Relaxed crystal structures

GeTe2 (P-3m1), relaxed in vdW-DF-cx:
{"group": "P-3m1", "cell": {"a": 4.156, "c": 5.43}, "sites": [["Ge", "1a", 0, 0, 0], ["Te", "2d", "1/3", "2/3", 0.3005]]}
